Relaxed structures from a DFT study of S on As's site at the perfect screw dislocation in GaAs (F-43m)

They can include metastable forms and reference structures, such as a clean host or a free molecule. Learned potentials proposed many of the starting structures, and made any amorphous part.

The defect in the dipole's cell (As287Ga288S, net moment 1 μB), relaxed in r2SCAN:
576
Lattice="21.2493 -19.6576 2.0034 20.655 19.6576 -2.0062 0 0 16.0337" pbc="T T T"
Ga 30.106 10.253 -0.96
As 13.832 9.358 -0.777
Ga 13.828 6.894 -0.694
As 27.774 9.48 -0.737
Ga 16.147 10.183 -0.61
Ga 23.12 10.267 -0.558
As 16.146 12.641 -0.586
Ga 25.436 13.568 -0.587
As 18.505 6.119 -0.504
As 25.457 6.192 -0.537
Ga 20.811 6.965 -0.478
As 20.808 9.42 -0.528
As 23.119 12.722 -0.504
Ga 18.458 13.478 -0.485
Ga 18.523 3.664 -0.354
Ga 25.463 3.742 -0.368
As 23.165 2.888 -0.295
As 18.436 15.933 -0.348
Ga 20.74 16.784 -0.305
As 20.651 19.234 -0.055
Ga 23.199 0.44 -0.019
Ga 40.705 0.397 -0.002
Ga 5.829 0.471 0.121
As 25.689 -3.666 0.413
Ga 14.102 -2.941 0.388
As 5.699 2.913 0.386
Ga 35.97 3.599 0.429
Ga 27.992 -2.819 0.517
Ga 30.052 0.528 0.503
As 33.648 2.734 0.613
Ga 8.027 3.661 0.613
As 11.828 -3.833 0.732
As 8.015 6.138 0.735
As 30.408 -6.945 0.844
Ga 11.811 -6.247 0.781
Ga 31.282 6.965 0.909
As 10.335 9.391 0.977
As 31.291 9.418 0.989
As 9.464 -6.953 1.134
Ga 10.332 6.925 1.054
Ga 32.718 -6.142 1.17
As 28.941 6.248 1.232
Ga 12.665 10.166 1.191
As 32.711 -3.657 1.253
As 12.709 2.752 1.32
Ga 28.955 3.824 1.314
Ga 26.606 10.295 1.305
As 15.007 6.079 1.357
As 17.318 9.375 1.412
As 24.289 9.46 1.433
As 26.612 12.748 1.375
Ga 14.985 13.44 1.413
Ga 7.071 -2.751 1.547
Ga 15.005 3.614 1.509
As 21.981 6.158 1.538
Ga 17.318 6.916 1.471
Ga 24.287 7.008 1.469
Ga 19.63 10.216 1.472
As 19.624 12.671 1.514
Ga 21.935 13.516 1.52
As 4.761 -3.633 1.591
Ga 35.046 -2.933 1.566
As 26.665 2.909 1.612
As 19.699 2.848 1.692
Ga 21.995 3.704 1.686
As 21.904 15.968 1.671
As 10.658 -0.619 1.817
As 34.943 -0.489 1.919
Ga 12.879 0.317 1.923
As 17.489 -0.457 2.03
As 24.359 -0.395 2.016
Ga 2.286 0.431 1.99
Ga 19.775 0.401 1.991
Ga 26.629 0.443 1.956
Ga 37.255 0.375 1.992
As 6.999 -0.32 2.117
As 20.005 -16.812 2.284
Ga 22.314 -15.961 2.304
As 22.195 -3.695 2.303
Ga 17.562 -2.906 2.286
Ga 24.491 -2.839 2.349
As 22.284 -13.506 2.444
As 19.922 -6.993 2.448
As 15.264 -3.752 2.407
As 37.179 2.813 2.375
Ga 4.544 3.718 2.406
Ga 17.624 -12.75 2.491
Ga 24.599 -12.672 2.519
As 17.618 -10.292 2.545
Ga 19.932 -9.45 2.495
Ga 15.278 -6.202 2.544
Ga 22.23 -6.15 2.454
As 15.304 -13.593 2.591
As 24.594 -10.212 2.551
As 26.91 -6.912 2.614
As 29.265 -3.629 2.628
Ga 26.908 -9.371 2.684
Ga 10.631 -2.881 2.733
As 9.178 2.987 2.737
Ga 12.967 -9.468 2.76
As 12.966 -7.022 2.775
Ga 29.239 -6.105 2.79
Ga 32.474 3.665 2.751
As 32.479 6.121 2.84
Ga 30.016 0.647 3.022
Ga 30.112 10.254 3.048
As 11.521 6.099 3.129
As 33.922 -7.038 3.166
Ga 8.286 -6.092 3.206
Ga 9.124 0.592 3.202
Ga 11.52 3.629 3.216
As 13.836 9.359 3.242
Ga 31.58 -2.93 3.311
As 30.128 3.051 3.3
Ga 13.839 6.901 3.322
Ga 27.768 7.033 3.276
As 27.779 9.479 3.277
As 8.315 -3.635 3.397
Ga 16.151 10.179 3.401
As 16.152 12.634 3.428
Ga 25.422 13.551 3.419
As 36.234 -3.764 3.546
As 18.493 6.112 3.505
As 25.462 6.196 3.465
Ga 20.802 6.96 3.529
As 20.799 9.415 3.481
Ga 23.112 10.259 3.451
As 23.107 12.711 3.504
Ga 18.461 13.476 3.527
Ga 3.554 -2.836 3.647
As 16.206 2.805 3.583
Ga 25.477 3.744 3.586
Ga 38.534 -2.911 3.681
As 23.181 2.892 3.707
Ga 18.511 3.655 3.656
As 18.441 15.931 3.669
Ga 20.741 16.787 3.71
As 38.476 -0.459 3.932
As 3.389 -0.397 3.982
As 20.967 -0.423 4.015
As 27.916 -0.328 3.965
Ga 16.263 0.364 3.982
Ga 23.242 0.445 3.992
Ga 33.954 0.374 4.04
Ga 40.765 0.4 3.99
As 20.655 19.236 3.977
As 13.95 -0.492 4.065
Ga 5.663 0.428 4.07
As 23.485 -16.777 4.284
Ga 18.836 -15.999 4.321
As 18.739 -3.728 4.302
Ga 21.035 -2.874 4.277
As 31.727 -0.586 4.26
Ga 18.763 -6.181 4.447
As 25.696 -3.643 4.406
Ga 14.086 -2.93 4.406
As 5.713 2.899 4.399
Ga 36.016 3.641 4.446
As 18.805 -13.544 4.472
As 25.763 -13.483 4.529
Ga 21.118 -12.701 4.457
As 21.107 -10.244 4.5
Ga 23.421 -9.405 4.537
As 16.456 -7.022 4.532
As 23.412 -6.946 4.481
Ga 27.998 -2.777 4.473
Ga 14.153 -12.753 4.641
Ga 16.462 -9.474 4.567
Ga 25.725 -6.105 4.571
As 33.711 2.788 4.617
Ga 28.08 -12.67 4.697
As 14.148 -10.305 4.714
As 28.076 -10.213 4.707
As 11.769 -3.707 4.741
Ga 8.002 3.827 4.681
As 30.412 -6.98 4.848
Ga 11.773 -6.169 4.799
As 7.984 6.25 4.76
Ga 30.403 -9.439 4.931
Ga 31.291 6.96 4.911
As 10.337 9.401 4.988
As 31.294 9.412 4.995
As 9.454 -6.948 5.149
Ga 10.332 6.942 5.064
Ga 32.768 -6.317 5.167
As 32.818 -3.898 5.222
Ga 12.672 10.149 5.226
Ga 28.922 3.799 5.328
As 28.952 6.233 5.253
Ga 26.602 10.291 5.314
As 12.711 2.729 5.363
As 15.004 6.072 5.378
As 17.317 9.372 5.426
As 24.287 9.455 5.441
As 26.601 12.741 5.386
Ga 14.99 13.429 5.429
Ga 7.057 -2.818 5.514
Ga 15.015 3.603 5.535
As 21.98 6.159 5.543
Ga 17.317 6.912 5.485
Ga 24.287 7.003 5.473
Ga 19.63 10.216 5.485
As 19.626 12.672 5.528
Ga 21.937 13.519 5.533
As 4.739 -3.656 5.596
Ga 35.089 -2.966 5.563
As 26.641 2.943 5.617
Ga 9.003 0.574 5.745
As 19.706 2.85 5.693
Ga 22.001 3.707 5.683
As 21.908 15.973 5.685
As 35.165 -0.513 5.921
Ga 26.718 0.504 5.912
As 17.515 -0.463 5.984
As 6.801 -0.4 6.048
As 24.439 -0.383 6.025
Ga 2.286 0.435 6.038
Ga 19.793 0.401 5.968
Ga 37.408 0.374 6.001
Ga 12.844 0.315 6.114
As 20.013 -16.812 6.289
Ga 22.317 -15.964 6.307
As 22.215 -3.683 6.315
Ga 17.571 -2.91 6.284
As 15.277 -3.765 6.397
Ga 24.517 -2.833 6.357
As 37.208 2.807 6.382
Ga 4.535 3.725 6.389
As 22.288 -13.509 6.45
Ga 17.642 -12.732 6.503
Ga 24.6 -12.67 6.526
Ga 19.943 -9.439 6.507
As 19.933 -6.983 6.46
Ga 15.287 -6.216 6.542
Ga 22.243 -6.141 6.464
As 15.326 -13.564 6.608
As 17.63 -10.278 6.557
As 24.588 -10.214 6.557
As 26.898 -6.936 6.61
As 29.219 -3.673 6.595
Ga 12.973 -9.483 6.745
Ga 26.905 -9.396 6.68
As 12.974 -7.038 6.742
As 9.157 2.89 6.68
Ga 32.52 3.66 6.741
Ga 29.22 -6.139 6.782
As 31.763 -0.654 6.792
Ga 10.618 -3.014 6.851
As 32.472 6.116 6.85
Ga 31.566 -3.089 7.115
As 10.691 -0.585 7.091
As 11.504 6.099 7.137
Ga 30.108 10.243 7.057
As 33.933 -7.067 7.217
Ga 8.272 -6.105 7.221
Ga 11.477 3.632 7.206
As 30.146 3.006 7.303
Ga 13.831 6.893 7.341
Ga 27.764 7.032 7.286
As 13.833 9.351 7.272
As 27.776 9.474 7.285
As 8.274 -3.651 7.415
Ga 16.149 10.176 7.416
As 16.149 12.631 7.448
Ga 25.432 13.561 7.434
As 18.506 6.123 7.515
As 25.458 6.198 7.476
Ga 20.813 6.967 7.538
As 20.807 9.421 7.492
Ga 23.12 10.265 7.46
As 23.114 12.719 7.516
Ga 18.458 13.473 7.542
As 36.239 -3.777 7.568
Ga 29.9 0.638 7.56
As 16.239 2.813 7.599
Ga 25.458 3.75 7.61
Ga 38.535 -2.918 7.698
Ga 3.558 -2.826 7.659
As 23.17 2.89 7.713
Ga 18.534 3.669 7.663
As 18.435 15.927 7.688
Ga 20.736 16.783 7.724
Ga 33.879 0.333 7.881
As 14.185 -0.509 8.043
As 38.501 -0.469 7.982
As 3.456 -0.383 8.01
As 20.961 -0.42 8.014
Ga 16.426 0.376 7.974
Ga 23.249 0.443 7.985
Ga 40.767 0.4 8.024
As 20.645 19.231 7.998
As 27.817 -0.404 8.057
Ga 5.754 0.477 8.129
As 23.477 -16.771 8.297
Ga 18.853 -15.991 8.334
As 18.739 -3.724 8.311
Ga 21.038 -2.871 8.284
As 25.706 -3.656 8.416
Ga 14.128 -2.957 8.406
As 5.685 2.923 8.404
Ga 35.997 3.602 8.445
As 18.814 -13.54 8.482
As 25.762 -13.475 8.541
Ga 21.125 -12.699 8.465
As 21.112 -10.244 8.51
Ga 23.425 -9.406 8.548
As 16.452 -7.02 8.544
As 23.414 -6.948 8.492
Ga 18.762 -6.179 8.456
Ga 28.035 -2.864 8.524
Ga 16.458 -9.474 8.578
Ga 25.728 -6.118 8.577
As 33.678 2.733 8.618
Ga 7.994 3.729 8.643
Ga 14.151 -12.745 8.656
Ga 28.066 -12.629 8.74
As 14.137 -10.29 8.729
As 28.07 -10.183 8.73
As 11.858 -3.876 8.737
Ga 11.818 -6.291 8.802
As 7.998 6.189 8.752
Ga 30.404 -9.423 8.941
As 30.404 -6.962 8.852
Ga 31.289 6.957 8.927
As 10.331 9.409 8.997
As 31.291 9.411 9.007
Ga 10.327 6.945 9.076
As 9.464 -6.963 9.15
Ga 32.739 -6.223 9.157
As 32.744 -3.779 9.194
Ga 12.656 10.195 9.231
As 12.729 2.783 9.342
As 28.95 6.222 9.256
Ga 26.614 10.292 9.328
Ga 28.905 3.791 9.361
As 15.015 6.092 9.389
As 17.322 9.379 9.439
As 26.619 12.749 9.393
Ga 14.974 13.452 9.435
Ga 35.05 -2.942 9.547
Ga 15.03 3.631 9.536
Ga 17.327 6.923 9.494
Ga 24.292 7.008 9.488
As 24.295 9.461 9.451
Ga 19.633 10.218 9.495
As 19.625 12.672 9.54
Ga 21.935 13.516 9.543
As 4.744 -3.638 9.609
Ga 7.049 -2.766 9.55
As 26.626 2.933 9.631
As 21.986 6.16 9.554
As 10.708 -0.565 9.682
As 19.712 2.85 9.706
Ga 22.006 3.706 9.7
As 21.902 15.967 9.697
As 35.016 -0.499 9.89
Ga 12.95 0.363 9.923
As 17.525 -0.458 10.036
As 24.396 -0.397 10.041
Ga 2.268 0.436 10.032
Ga 19.808 0.402 9.998
Ga 37.303 0.356 9.987
Ga 26.651 0.504 9.998
As 6.936 -0.33 10.091
As 20.016 -16.81 10.307
Ga 22.318 -15.956 10.324
As 22.213 -3.69 10.323
Ga 17.578 -2.909 10.299
As 15.281 -3.761 10.424
Ga 24.519 -2.848 10.369
As 37.181 2.795 10.396
Ga 4.536 3.727 10.427
As 22.287 -13.502 10.464
Ga 17.633 -12.746 10.511
Ga 24.598 -12.667 10.538
Ga 19.94 -9.447 10.515
As 19.931 -6.99 10.468
Ga 22.24 -6.147 10.474
As 15.315 -13.592 10.611
As 17.625 -10.289 10.565
As 24.591 -10.208 10.569
As 26.902 -6.913 10.628
Ga 15.287 -6.212 10.559
As 29.239 -3.65 10.633
Ga 26.903 -9.368 10.699
Ga 10.624 -2.902 10.662
As 31.718 -0.464 10.724
As 9.176 3.042 10.719
Ga 12.971 -9.481 10.78
As 12.976 -7.036 10.796
Ga 29.23 -6.118 10.797
Ga 32.478 3.642 10.767
As 32.465 6.102 10.86
Ga 9.046 0.635 11.022
Ga 31.551 -2.86 11.103
As 11.521 6.117 11.144
Ga 30.112 10.258 11.067
As 33.903 -7.003 11.215
Ga 8.294 -6.087 11.22
Ga 11.53 3.648 11.24
As 30.11 3.015 11.339
Ga 13.837 6.923 11.348
Ga 27.779 7.006 11.315
As 13.83 9.388 11.273
As 27.786 9.462 11.298
As 8.318 -3.619 11.394
Ga 16.15 10.194 11.423
Ga 25.429 13.555 11.436
As 18.503 6.114 11.522
As 25.462 6.196 11.489
Ga 20.809 6.961 11.547
As 20.806 9.415 11.499
Ga 23.118 10.259 11.469
As 16.142 12.651 11.452
As 23.115 12.712 11.521
Ga 18.455 13.483 11.549
As 36.204 -3.752 11.565
Ga 29.895 0.64 11.639
As 16.224 2.811 11.599
Ga 25.462 3.75 11.641
Ga 38.509 -2.91 11.706
Ga 3.55 -2.834 11.672
As 23.174 2.887 11.728
Ga 18.527 3.659 11.672
As 18.425 15.937 11.692
Ga 20.73 16.788 11.733
Ga 33.726 0.356 11.904
As 13.989 -0.489 12.037
As 38.435 -0.462 11.983
As 3.388 -0.396 12.008
As 20.971 -0.426 12.032
Ga 16.292 0.37 11.973
Ga 23.248 0.44 12.017
Ga 40.733 0.396 12.038
As 20.645 19.235 12.011
As 27.789 -0.384 12.082
Ga 5.659 0.433 12.094
As 23.479 -16.772 12.308
Ga 18.831 -16.001 12.343
As 18.742 -3.73 12.321
Ga 21.039 -2.877 12.295
As 25.7 -3.653 12.44
Ga 14.085 -2.931 12.404
As 5.717 2.905 12.409
As 18.805 -13.547 12.493
As 25.763 -13.473 12.549
Ga 21.118 -12.702 12.478
As 21.107 -10.246 12.522
As 23.412 -6.949 12.504
Ga 18.763 -6.185 12.465
Ga 28.019 -2.836 12.536
Ga 35.968 3.607 12.458
Ga 16.458 -9.481 12.586
Ga 23.422 -9.407 12.56
As 16.455 -7.027 12.553
Ga 25.726 -6.114 12.597
Ga 14.145 -12.767 12.661
Ga 28.075 -12.642 12.724
As 14.143 -10.316 12.737
As 28.077 -10.187 12.728
As 11.759 -3.671 12.716
As 33.651 2.752 12.653
Ga 8.009 3.831 12.698
Ga 11.771 -6.144 12.795
As 7.989 6.257 12.773
As 30.405 -6.944 12.864
Ga 31.279 6.947 12.94
Ga 30.405 -9.41 12.952
As 10.336 9.421 13.004
As 31.287 9.406 13.013
Ga 10.336 6.955 13.084
As 9.458 -6.938 13.165
Ga 32.72 -6.15 13.17
As 32.712 -3.682 13.193
Ga 12.652 10.224 13.236
As 28.954 6.179 13.293
Ga 26.606 10.298 13.328
As 12.727 2.739 13.357
Ga 28.926 3.725 13.448
As 15.013 6.078 13.387
As 17.322 9.378 13.439
As 26.611 12.749 13.4
Ga 14.969 13.466 13.443
Ga 7.069 -2.803 13.536
Ga 15.022 3.611 13.544
Ga 17.323 6.919 13.499
Ga 24.288 7.004 13.5
As 24.292 9.457 13.458
Ga 19.634 10.219 13.5
As 19.631 12.675 13.541
Ga 21.943 13.522 13.547
As 4.752 -3.653 13.609
Ga 35.029 -2.926 13.563
Ga 9.072 0.517 13.564
As 21.982 6.157 13.561
As 19.704 2.848 13.713
As 26.621 2.925 13.659
Ga 22 3.704 13.71
As 21.919 15.976 13.696
As 34.93 -0.482 13.886
As 17.497 -0.462 13.999
As 6.856 -0.384 14.031
Ga 12.828 0.302 14.041
Ga 19.777 0.398 13.981
Ga 37.238 0.364 14.002
Ga 26.663 0.495 14.043
As 24.394 -0.392 14.069
Ga 2.29 0.434 14.071
As 20.004 -16.813 14.314
Ga 22.311 -15.965 14.331
As 22.205 -3.691 14.337
Ga 17.557 -2.91 14.295
As 15.26 -3.759 14.411
Ga 24.506 -2.839 14.387
As 37.17 2.801 14.399
Ga 4.543 3.719 14.407
As 22.289 -13.508 14.472
Ga 17.624 -12.746 14.52
Ga 24.604 -12.666 14.549
Ga 19.934 -9.447 14.526
As 19.925 -6.99 14.481
Ga 22.235 -6.148 14.486
As 15.307 -13.589 14.625
As 17.62 -10.288 14.577
As 24.596 -10.208 14.579
As 26.914 -6.914 14.64
Ga 15.276 -6.21 14.556
As 9.17 2.832 14.649
Ga 26.916 -9.379 14.708
As 29.246 -3.615 14.66
Ga 12.961 -9.473 14.76
As 12.959 -7.02 14.752
Ga 29.24 -6.095 14.812
Ga 10.634 -2.93 14.847
Ga 32.413 3.633 14.8
As 32.456 6.097 14.875
As 10.724 -0.518 14.958
As 11.506 6.086 15.145
As 33.89 -6.963 15.223
Ga 8.279 -6.079 15.241
Ga 31.572 -2.877 15.191
Ga 11.473 3.61 15.205
S 31.686 -0.527 15.259
Ga 27.761 7.039 15.299
As 8.297 -3.624 15.433
As 30.129 2.815 15.388
As 36.194 -3.736 15.576
As 16.23 2.805 15.612
Ga 38.503 -2.904 15.714
Ga 3.573 -2.825 15.674
As 14.135 -0.499 16.045
As 38.404 -0.456 15.982
As 3.509 -0.382 16.019
As 20.917 -0.424 16.037
Ga 33.778 0.317 15.964
Ga 16.384 0.362 15.992
As 27.839 -0.394 16.06
As 23.48 -16.773 16.316
Ga 18.825 -16.003 16.35
As 18.719 -3.725 16.326
Ga 21.017 -2.874 16.3
As 18.801 -13.55 16.497
Ga 21.115 -12.706 16.482
As 21.106 -10.251 16.527
As 23.409 -6.956 16.511
Ga 18.748 -6.18 16.473
As 25.77 -13.48 16.56
Ga 16.446 -9.474 16.594
Ga 23.42 -9.412 16.567
As 16.438 -7.019 16.56
Ga 25.722 -6.121 16.603
Ga 14.13 -12.754 16.669
As 14.124 -10.292 16.742
Ga 28.08 -12.643 16.766
As 28.079 -10.188 16.754
Ga 30.41 -9.415 16.964
